Crystal record: Be2CuScTe4 (Ama2)

This crystal was derived from Be2CuGaTe4 (I-42m; itself a constructed crystal) by replacing Ga by Sc, then rearranging the Be and Cu atoms into a pattern of space group Ama2.

Method
We optimised the atoms and lattice with plane-wave HSE06 in VASP, keeping the symmetry. For comparison we relaxed it with r2SCAN (VASP) and the machine-learned potential SevenNet-0+D3(BJ).

Computing times, on virtual CPUs of a shared AMD EPYC server
Method | k-points | One run
HSE06 (VASP) | 2×2×2 | 5.6 min on 12 CPUs
r2SCAN (VASP) | 4×4×3 | 7 min on 6 CPUs
MVS (VASP) | 4×4×3 | 14 min on 2 CPUs
mBJ (VASP) | 4×4×3 | 52 min on 1 CPU
DSH (VASP) | 2×2×2 | 4.2 min on 12 CPUs
SevenNet-0+D3(BJ) | n/a | under 1 s on 1 CPU
One run is the wall time to compute the 16-atom cell from scratch, at fixed geometry with those k-points, plus any analysis of its bands, orbitals and charges, which differs between methods. One run of DSH (VASP) leaves out the run for its permittivity. Semilocal runs correct the energies, forces and stresses of HSE06 (VASP) for a coarse k-mesh, and a single run's time leaves them out.

Spin-orbit coupling is left out of the properties listed below, though the crystal holds Te. The HSE06 k-mesh is coarse, which can put its gap about 0.05 eV off.

Structure
The crystal is orthorhombic (Ama2). Its primitive cell in fractional coordinates:
a, b, c = 7.221, 7.221, 8.525 Å; α, β, γ = 90°, 90°, 72.43°
Be 0.4955 0.9955 0.75
Be 0.4955 0.9955 0.25
Be 0.0128 0.9888 0
Be 0.4888 0.5128 0.5
Cu 0.0007 0.5007 0.25
Cu 0.0007 0.5007 0.75
Sc 0.5008 0.5002 0
Sc 0.0002 0.0008 0.5
Te 0.6445 0.0864 0
Te 0.1424 0.6058 0.5
Te 0.6227 0.6402 0.7257
Te 0.1402 0.1227 0.2257
Te 0.1058 0.6424 0
Te 0.5864 0.1445 0.5
Te 0.1402 0.1227 0.7743
Te 0.6227 0.6402 0.2743

Stability
At 0 K, SevenNet-0+D3(BJ) finds a vibration that is very soft or unstable. In HSE06 another ordering, of space group C2, lies 23 meV/atom lower.

Properties
Property | Method and value
Band gap (eV) | HSE06 gives 1.75, r2SCAN gives 1.10
Formation energy (eV/atom) | HSE06 gives −0.600, r2SCAN gives −0.557, SevenNet-0+D3(BJ) gives −0.405
Volume per atom (Å³) | HSE06 gives 26.48, r2SCAN gives 26.58, SevenNet-0+D3(BJ) gives 25.50
Bulk modulus (GPa) | SevenNet-0+D3(BJ) gives 48

In HSE06 the valence edge is mainly Te p and Cu d.